Relaxed structures: amorphous SiO2/HfO2 with an oxide layer of 50% Li and 50% Zr

Each slab has the added oxide between SiO2 below and HfO2 above. Learned potentials melted, quenched and relaxed it. DFT then relaxed only its middle, for up to 12 steps.

A slab (Hf24Li4O106Si24Zr4), relaxed in r2SCAN:
162
Lattice="10.5 0 0 0 10.5 0 0 0 28" pbc="T T F"
O 4.413 2.258 5.125
O 3.94 5.146 5.175
O 2.058 3.404 5.313
O 4.41 7.723 5.429
O 5.436 10.142 5.516
O 2.868 0.084 5.585
O 1.858 6.798 5.584
O 9.622 7.086 5.633
Si 3.628 3.621 5.658
O 0.536 1.276 5.822
O 7.02 7.79 5.79
Si 4.308 0.776 5.873
Si 3.434 6.524 5.911
O 0.703 9.109 6.003
Si 5.616 8.594 6.08
Si 0.883 2.815 6.242
O 10.113 3.799 6.154
O 7.891 5.193 6.263
Si 0.564 7.515 6.261
Si 1.424 10.497 6.322
Si 8.194 6.815 6.384
Si 8.693 3.921 6.927
O 8.135 2.381 6.975
O 3.928 3.719 7.247
O 4.317 1.161 7.465
O 3.536 6.479 7.52
O 5.439 8.671 7.696
O 1.507 2.741 7.759
O 1.609 0.13 7.944
O 0.491 7.145 7.857
O 6.822 0.281 7.993
O 8.406 7.182 7.965
Si 4.563 2.6 8.202
Si 7.302 1.797 8.259
O 6.127 2.892 8.3
O 8.848 4.271 8.488
Si 1.221 1.483 8.746
Si 6.03 9.64 8.847
Si 9.74 7.282 8.903
Si 3.49 5.834 8.958
O 10.2 1.214 9.214
O 2.403 4.888 9.564
O 7.024 5.751 9.593
O 7.892 2.007 9.733
O 4.191 2.846 9.723
O 9.891 8.627 9.713
O 6.588 8.404 9.806
O 5.032 10.443 9.807
Si 8.467 5.014 9.891
O 4.561 6.481 9.903
O 9.679 6.099 9.973
O 1.839 2.167 10.104
Si 6.171 6.911 10.296
Si 9.15 1.317 10.479
Si 1.99 3.67 10.745
O 8.538 10.384 10.876
Si 9.487 9.119 11.222
Si 4.619 2.958 11.318
O 8.37 4.314 11.313
O 3.057 9.965 11.362
Si 4.614 10.433 11.395
O 0.769 4.198 11.573
O 5.687 4.055 11.682
O 9.698 1.953 11.821
O 3.225 3.683 11.81
O 0.409 9.664 11.777
O 4.782 1.477 11.892
O 6.182 6.735 11.89
O 8.624 8.144 12.126
Li 4.323 5.443 12.214
O 5.55 9.507 12.27
Si 1.846 9.954 12.447
Zr 7.181 4.931 12.906
Zr 10.266 3.312 13.149
O 1.861 0.846 13.246
Hf 6.892 8.4 13.266
O 2.128 8.685 13.445
O 9.274 4.967 13.696
O 4.256 5.644 13.983
O 7.386 6.572 14.149
O 6.73 3.643 14.276
O 1.292 3.209 14.64
O 7.887 9.499 14.558
Li 2.914 4.443 14.788
O 10.35 7.937 14.753
O 9.256 2.575 14.874
Si 1.37 8.468 14.877
O 5.571 8.352 14.954
Hf 2.044 1.241 15.234
Hf 9.148 6.4 15.178
Zr 4.242 6.864 15.415
Li 9.61 9.738 15.494
O 1.211 9.919 15.579
O 2.3 7.428 15.684
Hf 7.371 2.713 15.88
O 3.732 1.272 16.141
O 0.414 5.556 16.061
O 6.512 0.917 16.206
Hf 6.892 9.397 16.31
Hf 10.423 3.552 16.379
O 8.553 4.831 16.567
O 3.389 5.141 16.553
O 0.944 1.77 16.805
O 8.134 7.424 16.773
O 5.93 3.209 17.242
O 8.632 9.971 17.161
O 5.149 6.788 17.33
O 8.84 2.54 17.417
Zr 1.67 6.07 17.695
O 5.229 9.499 17.657
Hf 4.946 1.274 17.832
O 1.153 3.976 18.017
Hf 4.782 4.692 18.047
Hf 8.386 6.08 18.178
O 2.508 8.039 18.18
O 3.706 2.971 18.424
Hf 8.656 0.919 18.456
Hf 1.851 2.143 18.586
Hf 4.368 8.003 18.672
O 10.294 6.079 18.783
Li 1.556 9.604 18.784
O 3.168 0.518 18.889
O 6.661 5.481 18.95
O 0.059 0.629 19.019
O 6.705 0.75 18.962
O 3.337 5.784 19.022
O 1.52 1.882 20.593
O 5.021 1.88 20.591
O 8.522 1.88 20.591
O 1.52 7.133 20.601
O 5.02 7.131 20.596
O 8.525 7.129 20.599
O 1.522 4.607 20.793
O 5.021 4.606 20.792
O 8.524 4.605 20.791
O 1.523 9.855 20.79
O 5.023 9.854 20.788
O 8.526 9.853 20.791
Hf 3.273 0.469 21.076
Hf 6.775 0.468 21.076
Hf 10.274 0.469 21.078
Hf 3.272 5.721 21.084
Hf 6.773 5.718 21.082
Hf 10.273 5.721 21.085
Hf 1.522 3.133 22.179
Hf 5.022 3.131 22.177
Hf 8.523 3.131 22.177
Hf 1.523 8.385 22.183
Hf 5.023 8.384 22.18
Hf 8.525 8.383 22.182
O 3.275 1.838 22.547
O 6.772 1.839 22.545
O 10.27 1.837 22.55
O 3.271 4.279 22.607
O 6.772 4.279 22.605
O 10.273 4.278 22.607
O 3.278 7.09 22.556
O 6.77 7.09 22.551
O 10.271 7.088 22.559
O 3.272 9.531 22.603
O 6.774 9.531 22.603
O 10.275 9.53 22.607

A slab (Hf24Li4O106Si24Zr4), relaxed in r2SCAN:
162
Lattice="10.5 0 0 0 10.5 0 0 0 28" pbc="T T F"
O 0.461 9.756 5.006
O 0.655 1.933 5.111
O 9.621 7.134 5.201
O 3.019 0.403 5.439
O 9.746 4.379 5.505
Si 1.363 0.512 5.615
Si 9.87 8.713 5.7
O 8.379 9.39 5.689
Si 10.28 2.947 6.096
Si 9.252 5.818 6.149
O 5.738 10.232 6.119
Si 4.124 10.233 6.496
O 8.962 2.128 6.634
O 7.651 5.815 6.554
O 4.944 6.432 6.632
O 3.642 8.702 6.557
Si 7.14 9.61 6.746
O 2.16 6.698 7.095
O 1.25 0.537 7.232
O 0.056 8.493 7.152
Si 6.43 6.566 7.347
Si 3.674 7.267 7.268
O 0.745 3.134 7.412
O 6.796 8.162 7.41
O 10.139 5.967 7.505
Si 0.728 7.141 7.748
O 7.773 0.113 7.86
O 4.055 0.388 7.99
Si 8.644 1.46 8.086
Si 0.999 1.764 8.268
O 10.055 1.322 8.88
O 6.143 5.999 8.869
O 3.961 7.389 8.863
Li 6.258 3.455 9.139
O 7.772 2.291 9.21
Si 3.822 1.405 9.262
O 2.215 1.838 9.284
O 0.953 7.54 9.274
O 4.67 2.734 9.353
Si 4.805 6.365 9.828
O 3.588 5.348 10.237
O 0.975 4.803 10.532
O 4.074 0.533 10.62
O 8.266 0.134 10.701
Si 1.087 8.239 10.723
Si 8.052 1.738 10.793
O 1.98 9.565 10.793
O 8.093 5.529 10.924
Li 4.168 3.549 11.128
Si 2.239 5.534 11.237
O 5.573 6.594 11.232
O 7.563 8.109 11.154
O 10.093 8.647 11.201
O 9.344 2.515 11.338
Zr 9.713 4.454 11.413
Si 8.625 9.261 11.482
O 6.74 2.191 11.599
O 1.838 7.081 11.575
Si 7.163 6.63 11.68
Si 3.074 10.375 11.701
O 2.366 1.102 12.538
O 2.756 4.853 12.588
O 5.136 3.921 12.772
O 3.77 9.453 12.806
Si 6.349 2.875 13.057
O 10.39 4.975 13.108
O 8.446 9.602 13.053
O 7.373 6.394 13.286
O 7.678 3.803 13.423
O 0.417 10.287 13.607
Si 1.558 0.886 13.937
Zr 4.079 5.165 14.12
O 4.43 7.016 14.09
O 5.989 1.816 14.153
Si 9.565 9.652 14.214
O 0.911 2.31 14.364
Si 7.51 5.143 14.364
Li 7.006 0.321 14.591
O 9.891 8.126 14.72
Hf 3.858 8.827 14.694
Zr 0.44 4.147 14.796
O 2.547 0.262 15.087
Li 4.502 1.211 15.077
O 2.045 7.941 15.079
O 2.251 4.913 15.225
O 6.073 5.063 15.177
O 8.937 0.078 15.338
O 8.895 5.094 15.276
O 5.439 9.951 15.31
Si 0.625 7.912 15.747
O 0.421 6.649 16.814
O 0.365 4.044 16.932
O 0.464 9.129 16.864
O 4.021 3.888 17
O 3.784 9.065 16.968
O 3.996 1.147 17.121
O 3.973 6.372 17.106
O 0.427 1.14 17.204
O 7.345 1.14 17.177
O 7.42 3.895 17.184
O 7.417 6.416 17.217
O 7.445 9.154 17.154
Hf 2.351 5.067 17.327
Hf 5.699 10.278 17.326
Hf 5.729 5.093 17.414
Hf 9.027 5.099 17.418
Hf 9.067 10.443 17.375
Zr 2.223 10.481 17.364
Hf 0.413 2.538 18.639
Hf 3.99 2.502 18.627
Hf 3.884 7.752 18.597
Hf 7.413 7.799 18.642
Hf 7.394 2.492 18.664
O 2.18 3.63 18.741
Hf 0.426 7.804 18.696
O 2.12 8.946 18.836
O 5.594 8.871 18.811
O 9.26 8.93 18.825
O 5.662 3.67 18.916
O 9.214 3.652 18.865
O 2.11 6.363 18.992
O 9.281 6.379 19.046
O 2.227 1.14 19.077
O 5.656 1.121 19.1
O 9.147 1.15 19.087
O 5.655 6.373 19.086
O 0.427 2.269 20.757
O 3.924 2.27 20.754
O 7.425 2.271 20.755
O 0.429 7.522 20.751
O 3.927 7.52 20.752
O 7.429 7.522 20.751
O 3.927 4.994 20.95
O 7.424 4.993 20.949
O 3.926 10.243 20.947
O 7.428 10.245 20.949
O 0.423 4.993 20.951
O 0.426 10.242 20.951
Hf 2.176 0.857 21.239
Hf 5.677 0.858 21.236
Hf 9.178 0.858 21.24
Hf 2.175 6.107 21.235
Hf 5.676 6.109 21.236
Hf 9.174 6.107 21.237
Hf 0.425 3.521 22.341
Hf 3.925 3.521 22.339
Hf 7.423 3.521 22.339
Hf 0.426 8.769 22.338
Hf 3.926 8.771 22.337
Hf 7.427 8.772 22.337
O 2.176 2.225 22.712
O 5.675 2.225 22.709
O 9.177 2.226 22.712
O 2.175 7.475 22.706
O 5.678 7.477 22.707
O 9.176 7.476 22.708
O 2.175 4.667 22.762
O 5.675 4.667 22.764
O 9.172 4.667 22.765
O 2.177 9.916 22.764
O 5.675 9.917 22.761
O 9.175 9.918 22.766

A slab (Hf24Li4O106Si24Zr4), relaxed in r2SCAN:
162
Lattice="10.5 0 0 0 10.5 0 0 0 28" pbc="T T F"
O 3.448 8.718 5.157
O 0.634 7.739 5.311
O 6.03 9.548 5.286
O 8.596 8.468 5.645
O 4.009 0.845 5.753
O 7.993 0.663 5.918
Si 2.166 7.961 5.882
Si 4.506 9.771 5.868
O 9.42 3.087 6.037
O 9.349 5.873 6.128
O 2.666 6.396 6.109
Si 7.485 9.611 6.059
O 3.148 3.468 6.22
Si 9.773 7.464 6.201
O 10.472 0.589 6.303
Si 9.185 1.55 6.596
Si 3.411 1.947 6.816
Si 9.834 4.478 6.842
Si 2.521 4.906 6.817
O 0.948 4.583 6.991
O 1.863 9.152 6.997
Si 1.078 0.036 7.358
O 2.069 1.305 7.474
O 4.611 9.432 7.466
O 7.209 9.273 7.622
O 10.144 7.732 7.778
O 4.399 2.02 8.113
O 8.902 1.745 8.196
O 3.348 5.159 8.174
O 9.188 4.302 8.33
Si 5.838 8.989 8.42
O 0.243 10.16 8.698
O 5.655 7.423 8.809
Si 10.185 8.69 9.088
Si 8.773 3.025 9.216
O 8.693 8.789 9.637
Si 4.234 1.901 9.718
Si 3.603 4.727 9.692
O 5.195 4.996 9.854
O 6.28 9.674 9.907
O 7.419 3.467 10.006
O 3.587 0.504 10.114
O 3.306 3.195 10.113
Si 5.763 6.487 10.135
O 7.36 6.396 10.339
O 0.557 8.123 10.304
O 9.744 2.552 10.43
O 5.618 1.881 10.543
O 2.709 5.765 10.545
O 3.146 8.592 10.501
Si 7.721 9.487 10.692
O 8.539 0.28 11.261
Si 6.559 2.944 11.31
Si 3.139 7.152 11.263
Si 3.33 9.975 11.337
O 4.802 6.971 11.414
Si 9.165 1.725 11.7
Si 8.076 6.784 11.738
O 9.695 6.617 11.85
Si 0.371 7.793 11.893
O 7.626 8.384 11.934
O 2.028 0.117 12.065
O 7.783 2.403 12.294
O 1.899 7.372 12.326
O 5.55 3.635 12.388
O 4.37 9.69 12.565
O 7.375 5.768 12.737
O 10.277 1.996 12.845
O 10.285 8.928 12.871
Zr 1.697 1.451 13.43
O 3.39 2.546 13.653
Li 9.799 3.923 13.704
Si 4.941 3.004 13.801
O 5.832 1.715 14.232
O 2.73 5.671 14.22
Zr 5.353 9.08 14.219
O 7.147 9.853 14.171
Zr 8.975 9.073 14.419
O 8.124 3.86 14.657
Hf 7.285 5.732 14.688
O 5.708 7.14 14.824
O 8.513 7.192 14.758
O 1.379 0.342 14.932
Li 4.285 5.782 14.922
O 9.234 0.623 15.002
Zr 7.708 1.982 14.996
O 5.285 4.145 14.968
O 0.433 4.498 15.023
Si 1.446 5.798 15.084
O 0.789 7.31 15.183
Li 2.12 8.99 15.234
O 4.195 9.009 15.829
O 9.457 9.112 16.498
Hf 0.058 0.582 16.6
O 9.303 2.434 16.661
O 6.658 2.296 16.801
O 1.662 5.674 16.8
O 6.865 5.716 16.797
O 1.345 2.262 16.876
O 4.354 5.802 16.945
O 6.641 9.244 16.89
O 9.593 5.797 17.005
Hf 5.441 7.602 17.038
O 1.402 9.322 17.008
Hf 0.107 4.004 17.128
Hf 5.532 4.094 17.118
Hf 0.175 7.554 17.179
Li 5.625 0.444 17.402
O 3.841 0.619 18.008
O 3.921 3.724 18.203
O 9.232 0.495 18.26
Hf 8.004 9.335 18.339
Hf 2.612 2.172 18.423
Hf 8.051 2.212 18.396
Hf 2.879 5.796 18.381
Hf 8.149 5.813 18.443
O 3.914 7.769 18.373
Hf 2.776 9.464 18.401
O 9.169 7.645 18.623
O 9.175 3.968 18.655
O 1.434 4.085 18.82
O 6.646 4.057 18.823
O 1.442 7.378 18.822
O 6.628 7.436 18.799
O 1.425 0.537 18.936
O 6.777 0.548 18.914
O 2.587 2.284 20.51
O 7.837 2.273 20.511
O 2.59 5.772 20.505
O 7.839 5.776 20.508
O 2.589 9.275 20.509
O 7.84 9.27 20.51
O 0.06 2.278 20.701
O 5.312 2.273 20.704
O 0.063 5.776 20.698
O 5.314 5.773 20.701
O 0.065 9.278 20.703
O 5.314 9.272 20.701
Hf 1.178 0.529 20.994
Hf 6.428 0.522 20.994
Hf 1.181 4.027 20.991
Hf 6.429 4.024 20.993
Hf 1.181 7.524 20.989
Hf 6.432 7.522 20.994
Hf 3.844 2.275 22.092
Hf 9.094 2.275 22.094
Hf 3.845 5.772 22.089
Hf 9.097 5.773 22.091
Hf 3.845 9.272 22.091
Hf 9.095 9.273 22.093
O 2.551 0.53 22.463
O 4.991 0.521 22.517
O 7.801 0.524 22.464
O 10.242 0.526 22.519
O 2.552 4.03 22.467
O 4.994 4.023 22.517
O 7.803 4.027 22.464
O 10.245 4.025 22.517
O 2.553 7.524 22.461
O 4.994 7.522 22.518
O 7.804 7.525 22.468
O 10.245 7.523 22.514

A slab (Hf24Li4O106Si24Zr4), relaxed in r2SCAN:
162
Lattice="10.5 0 0 0 10.5 0 0 0 28" pbc="T T F"
O 0.962 0.732 5.245
O 6.463 9.793 5.192
O 8.982 10.395 5.253
O 8.366 7.775 5.43
O 3.79 0.089 5.473
O 9.45 2.54 5.493
O 7.145 3.904 5.573
O 9.337 5.275 5.803
Si 7.912 9.303 5.771
Si 9.97 1.032 5.853
O 4.889 5.607 5.876
O 4.597 8.189 5.92
Si 5.062 9.721 6.03
Si 2.286 0.317 6.109
O 4.737 3.018 6.116
Si 8.681 3.822 6.141
Si 5.747 4.28 6.307
Si 9.066 6.73 6.484
Si 4.341 6.861 6.781
O 0.046 7.358 6.815
O 1.889 9.407 6.821
O 2.49 1.681 6.983
O 2.732 6.909 7.126
Si 3.699 2.698 7.305
Si 1.471 7.931 7.378
O 7.829 9.237 7.404
O 9.979 0.842 7.469
O 5.452 10.163 7.569
O 8.011 6.479 7.744
O 8.748 3.639 7.76
O 3.157 4.156 7.846
O 6.177 4.528 7.858
O 5.326 6.929 8.09
O 4.516 2.015 8.524
O 0.675 4.201 8.485
Si 6.609 5.971 8.465
Si 6.807 9.943 8.459
Si 9.388 0.899 8.94
O 7.772 0.693 8.95
O 1.103 8.091 8.956
Si 9.705 3.815 9.066
Si 2.179 4.159 9.155
O 10.221 10.297 9.709
O 9.687 2.3 9.751
O 6.198 9.403 9.86
O 2.564 2.781 10.017
Si 4.181 2.368 10.055
O 2.48 5.427 10.109
O 6.678 5.684 10.05
O 9.377 4.93 10.184
Si 0.642 9.053 10.181
O 4.837 3.785 10.46
O 7.317 3.07 10.726
O 2.073 9.607 10.746
O 4.818 1.145 10.904
Si 6.31 4.305 10.863
Si 5.674 10.264 11.188
O 10.168 8.382 11.28
Si 2.258 5.854 11.668
Si 9.687 5.167 11.799
O 7.11 0.076 11.936
O 2.87 7.35 11.894
O 4.551 9.318 11.889
O 0.713 5.659 11.958
Si 2.94 9.004 11.992
Hf 8.389 2.013 12.054
O 9.526 3.662 12.437
O 6.172 4.76 12.418
O 8.797 6.285 12.529
O 9.68 0.452 12.632
Zr 8.743 9.047 12.561
O 3.078 4.988 12.767
Li 4.714 6.1 12.804
O 2.235 9.563 13.313
O 7.295 2.523 13.531
O 7.018 7.944 13.503
Si 6.507 3.917 13.813
O 2.318 2.174 13.905
Zr 0.898 0.759 13.954
O 9.511 8.625 14.258
O 5.055 3.487 14.368
Zr 3.151 3.827 14.436
Li 9.488 3.863 14.443
O 7.466 4.886 14.646
O 4.868 6.542 14.583
Zr 8.574 6.648 14.592
Si 5.892 7.803 14.704
O 10.263 2.137 14.903
O 10.223 5.662 14.897
Li 2.054 8.513 14.908
O 5.313 9.249 15.052
O 1.072 10.207 15.581
O 6.786 7.202 16.007
O 3.55 4.482 16.353
O 1.277 7.495 16.523
O 1.1 3.993 16.619
O 9.195 7.428 16.624
O 3.612 0.587 16.658
O 9.31 0.451 16.829
O 9.052 4.111 16.755
Hf 5.14 5.766 16.819
Hf 10.407 9.161 16.83
Hf 10.158 2.408 16.89
Hf 0.043 5.742 16.941
O 4.168 7.648 16.977
Hf 5.034 9.738 16.956
Li 5.025 2.29 17.116
O 6.085 3.912 17.132
O 6.259 0.899 17.231
O 6.637 9.125 18.143
Hf 7.84 0.383 18.205
O 1.181 2.112 18.162
Hf 2.527 4.047 18.153
Hf 7.675 4.208 18.208
Hf 7.81 7.525 18.154
Hf 2.577 7.581 18.17
O 1.321 9.395 18.238
Hf 2.51 0.616 18.27
O 6.563 6 18.329
O 1.413 5.815 18.443
O 8.727 2.31 18.581
O 3.889 5.653 18.601
O 9.129 5.811 18.65
O 9.144 9.173 18.639
O 3.749 2.379 18.676
O 3.831 9.413 18.716
O 2.658 0.551 20.326
O 7.911 0.557 20.312
O 2.658 4.04 20.333
O 7.911 4.053 20.312
O 2.661 7.539 20.326
O 7.913 7.551 20.31
O 5.181 0.553 20.51
O 10.436 0.553 20.522
O 5.183 4.051 20.516
O 10.436 4.051 20.525
O 5.184 7.549 20.506
O 10.439 7.553 20.517
Hf 4.063 2.301 20.812
Hf 9.32 2.303 20.804
Hf 4.066 5.799 20.811
Hf 9.322 5.803 20.8
Hf 4.068 9.299 20.803
Hf 9.323 9.303 20.801
Hf 1.403 0.549 21.913
Hf 6.652 0.553 21.895
Hf 1.401 4.048 21.917
Hf 6.655 4.053 21.897
Hf 1.403 7.548 21.911
Hf 6.654 7.552 21.892
O 0.251 2.3 22.341
O 2.694 2.293 22.29
O 5.503 2.303 22.331
O 7.942 2.307 22.269
O 0.251 5.803 22.337
O 2.693 5.797 22.285
O 5.503 5.806 22.331
O 7.943 5.807 22.264
O 0.252 9.3 22.339
O 2.695 9.294 22.274
O 5.503 9.303 22.325
O 7.942 9.303 22.262

A slab (Hf24Li4O106Si24Zr4), relaxed in r2SCAN:
162
Lattice="10.5 0 0 0 10.5 0 0 0 28" pbc="T T F"
O 3.967 4.629 5.039
O 3.258 1.998 5.274
O 1.226 3.705 5.33
O 4.621 7.228 5.372
Si 2.859 3.557 5.634
O 6.643 5.344 5.702
Si 5.016 5.669 5.786
O 6.356 9.007 6.036
O 9.648 1.973 6.102
O 9.304 4.615 6.082
O 8.404 7.239 6.14
O 3.869 9.921 6.091
Si 10.417 3.417 6.312
Si 4.815 8.59 6.306
O 8.76 9.915 6.263
Si 3.644 0.997 6.521
Si 8.084 5.656 6.467
Si 7.81 8.662 6.668
Si 8.967 0.831 7.051
O 5.014 1.647 7.109
O 2.965 3.715 7.245
O 4.716 5.544 7.364
O 7.546 1.38 7.609
O 2.458 1.23 7.663
O 0.539 3.223 7.831
O 4.599 8.04 7.835
O 2.336 6.853 8.019
O 8.011 5.58 8.095
Si 2.073 2.758 8.197
O 9.85 0.458 8.345
Si 6.07 1.26 8.256
Si 3.93 6.607 8.261
O 7.625 8.585 8.301
O 5.637 10.237 8.625
O 10.43 6.488 8.819
O 0.984 8.976 8.911
Si 1.22 7.393 9.083
O 5.943 2.314 9.448
Si 8.976 5.776 9.41
Si 6.8 9.432 9.427
Si 0.205 10.226 9.52
O 2.358 2.969 9.757
O 4.215 6.396 9.874
O 7.631 0.185 10.058
O 9.581 4.444 10.162
O 1.309 0.667 10.297
O 7.818 6.249 10.469
O 1.8 7.168 10.6
O 9.786 9.467 10.618
O 6.193 8.689 10.688
Si 2.379 1.747 10.839
Si 5.315 2.259 10.923
O 3.963 1.327 10.964
O 9.032 2.09 11.184
Si 3.301 6.94 11.154
O 5.072 3.785 11.321
Si 7.913 0.954 11.442
Si 9.236 3.671 11.546
Zr 6.377 5.427 11.704
O 3.849 8.397 11.718
O 6.479 1.626 11.927
Si 5.464 8.535 12.133
O 7.822 4.141 12.178
Si 9.672 9.341 12.233
O 2.055 2.37 12.286
O 3.444 5.891 12.331
Li 3.531 4.031 12.389
O 10.426 3.821 12.634
O 5.973 7.103 12.628
O 8.476 10.454 12.581
O 9.025 7.916 12.702
Li 2.262 8.942 12.949
O 0.553 9.65 12.922
O 5.71 9.632 13.268
Li 6.724 3.044 13.392
Si 1.19 3.192 13.442
O 5.461 4.748 13.722
O 2.241 4.275 13.985
Li 0.338 0.347 14.215
Si 8.862 7.429 14.242
O 2.553 7.677 14.332
Zr 3.493 5.852 14.507
O 8.052 6.068 14.498
O 0.769 2.164 14.603
O 7.668 3.434 14.922
O 10.282 7.418 15.011
Zr 6.535 10.116 15.07
O 7.959 8.47 15.161
O 8.109 0.718 15.289
Zr 6.527 5.073 15.379
O 5.256 1.13 15.501
O 5.053 6.858 15.462
O 1.449 10.221 15.656
Hf 1.446 8.192 15.864
O 4.378 4.292 16.146
Hf 8.135 2.292 16.446
O 2.351 6.115 16.43
Hf 1.236 1.528 16.535
O 9.986 2.193 17.132
Hf 4.893 2.301 17.066
O 2.767 2.651 17.127
O 6.628 3.78 17.122
Hf 8.515 7.682 17.107
O 3.203 8.636 17.133
O 10.08 8.988 17.107
O 6.408 9.148 17.073
Hf 4.987 7.561 17.311
O 9.665 6.106 17.35
O 6.831 6.384 17.402
O 6.737 1.433 17.667
Hf 3.003 4.729 17.664
O 4.445 0.634 18.328
O 1.363 0.463 18.362
O 4.511 5.923 18.421
O 1.283 4.455 18.813
Hf 6.341 4.82 18.8
Hf 3.009 9.761 18.767
Hf 10.168 9.86 18.837
Hf 6.423 10.336 18.797
O 8.367 0.102 19.045
O 4.889 3.386 19.012
Hf 10.023 5.274 19.021
O 8.509 8.034 19.091
O 8.32 4.237 19.184
O 1.309 8.509 19.196
O 4.877 8.681 19.158
O 3.078 1.405 20.713
O 6.575 1.407 20.711
O 10.074 1.405 20.708
O 3.078 6.656 20.712
O 6.571 6.656 20.713
O 10.076 6.655 20.709
O 3.079 3.933 20.904
O 6.573 3.933 20.906
O 10.078 3.93 20.904
O 3.079 9.182 20.905
O 6.574 9.184 20.903
O 10.076 9.182 20.904
Hf 1.328 2.817 21.192
Hf 4.826 2.815 21.196
Hf 8.325 2.817 21.193
Hf 1.326 8.068 21.19
Hf 4.827 8.065 21.194
Hf 8.325 8.068 21.193
Hf 3.079 0.151 22.296
Hf 6.577 0.153 22.295
Hf 10.077 0.155 22.293
Hf 3.078 5.402 22.295
Hf 6.575 5.401 22.297
Hf 10.078 5.402 22.292
O 1.323 1.448 22.665
O 4.83 1.446 22.671
O 8.328 1.447 22.668
O 1.329 4.254 22.719
O 4.824 4.252 22.727
O 8.326 4.253 22.719
O 1.323 6.696 22.662
O 4.826 6.695 22.669
O 8.328 6.693 22.663
O 1.329 9.507 22.717
O 4.827 9.503 22.722
O 8.325 9.504 22.719

A slab (Hf24Li4O106Si24Zr4), relaxed in r2SCAN:
162
Lattice="10.5 0 0 0 10.5 0 0 0 29" pbc="T T F"
O 2.502 4.258 5.367
O 5.231 5.897 5.59
O 10.445 3.09 5.786
Si 3.899 4.96 6.017
O 7.493 2.953 6.211
O 7.966 6.501 6.246
O 4.702 3.563 6.345
Si 1.437 3.488 6.381
Si 9.06 3.06 6.726
Si 6.396 6.218 6.734
O 0.376 6.528 6.759
O 2.119 2.193 7.045
O 3.147 6.063 6.99
Si 6.14 3.351 7.094
Si 9.309 6.097 7.129
O 9.16 4.525 7.371
O 5.918 7.503 7.589
O 1.319 4.409 7.74
O 6.425 4.864 7.671
Si 1.668 5.991 7.68
O 9.197 1.808 7.76
O 5.834 2.175 8.163
O 5.696 10.062 8.328
O 3.481 0.656 8.409
Si 2.323 1.757 8.597
O 9.209 6.753 8.578
Si 6.169 8.598 8.749
Si 5.029 0.92 8.828
O 7.749 8.847 8.94
O 0.892 1.212 9.119
Si 9.854 1.72 9.242
O 1.892 6.64 9.16
O 2.994 2.779 9.675
Si 8.683 7.748 9.694
O 9.092 0.555 10.042
O 5.402 7.973 10.027
O 9.829 3.056 10.18
O 4.997 1.114 10.445
O 9.882 8.543 10.428
Si 1.746 6.232 10.762
O 7.732 6.976 10.777
Si 3.905 2.253 10.925
O 0.412 5.333 10.875
O 3.066 5.355 11.057
Si 9.685 10.004 11.116
Si 6.207 7.262 11.248
O 4.796 3.457 11.466
Si 10.181 4.01 11.48
O 0.592 0.065 11.66
O 5.486 5.966 11.821
O 1.723 7.376 11.929
O 2.946 1.496 11.961
Si 4.282 4.905 11.992
O 8.782 4.493 12.188
O 8.483 9.877 12.188
O 6.17 8.463 12.333
Li 4.75 9.972 12.358
Si 1.884 0.432 12.575
O 0.546 3.34 12.668
O 2.82 9.578 12.736
Si 7.233 9.441 13.109
Si 1.994 8.22 13.326
O 6.297 0.159 13.534
O 3.804 4.655 13.49
Li 7.88 1.436 13.602
Si 8.489 4.564 13.788
O 1.402 1.009 13.976
O 0.673 8.835 14.024
O 7.356 5.731 14.062
O 7.786 8.436 14.286
O 8.028 3.134 14.35
O 2.924 7.496 14.421
Zr 0.898 3.38 14.739
O 9.812 4.954 14.679
O 8.799 0.261 14.759
Li 5.199 1.021 14.857
O 5.424 2.967 14.917
Si 4.144 3.949 14.941
Si 7.264 7.015 15.033
O 2.843 2.986 15.202
Hf 0.202 10.411 15.273
O 5.824 7.532 15.503
O 4.325 5.194 15.907
O 0.362 1.975 15.955
Zr 3.951 7.141 16.146
Zr 6.997 2.834 16.239
O 8.324 7.036 16.23
Hf 7.801 9.645 16.174
O 4.16 0.568 16.295
O 1.153 4.772 16.356
O 6.759 0.821 16.553
Hf 9.776 5.597 16.794
O 1.427 10.113 16.828
Zr 2.464 1.397 16.96
O 9.5 9.778 17.019
O 8.241 4.29 17.139
O 3.959 8.637 17.608
O 5.935 3.462 17.67
O 0.095 7.179 17.76
O 3.161 3.199 17.898
O 3.19 6.381 17.888
O 6.823 9.095 17.862
Hf 5.11 10.364 17.971
Hf 2.011 4.826 18.318
O 0.954 1.457 18.516
O 10.468 4.698 18.603
O 3.342 0.669 18.707
Hf 0.054 10.132 18.716
O 5.943 6.361 18.789
Hf 6.95 4.631 18.977
O 5.679 1.233 19.326
O 9.241 0.992 19.442
O 8.392 6.235 19.405
Hf 3.241 7.812 19.381
Hf 7.028 7.848 19.436
Hf 4.042 2.391 19.547
Hf 10.314 2.742 19.549
Hf 10.306 6.869 19.669
O 9.071 8.739 19.812
O 1.59 8.995 19.776
O 1.789 6.303 19.86
O 5.151 8.829 19.937
O 1.792 3.546 20.009
O 8.513 3.619 19.984
O 5.289 3.924 20.045
Li 7.416 1.413 20.056
O 0.004 2.484 21.604
O 3.501 2.484 21.604
O 7.003 2.487 21.603
O 0.005 7.735 21.606
O 3.502 7.735 21.607
O 7.006 7.736 21.606
O 0.009 5.012 21.8
O 3.508 5.011 21.8
O 7.008 5.013 21.798
O 0.007 10.261 21.8
O 3.507 10.26 21.8
O 7.008 10.262 21.797
Hf 1.757 3.896 22.09
Hf 5.258 3.898 22.087
Hf 8.758 3.898 22.088
Hf 1.757 9.147 22.091
Hf 5.257 9.148 22.089
Hf 8.757 9.148 22.09
Hf 0.008 1.233 23.188
Hf 3.508 1.234 23.188
Hf 7.008 1.234 23.186
Hf 0.009 6.483 23.19
Hf 3.51 6.481 23.19
Hf 7.009 6.483 23.189
O 1.758 0.085 23.614
O 5.259 0.086 23.613
O 8.757 0.086 23.613
O 1.754 2.526 23.563
O 5.255 2.528 23.559
O 8.755 2.528 23.559
O 1.76 5.335 23.615
O 5.26 5.336 23.614
O 8.759 5.336 23.613
O 1.754 7.776 23.565
O 5.255 7.777 23.562
O 8.757 7.777 23.563
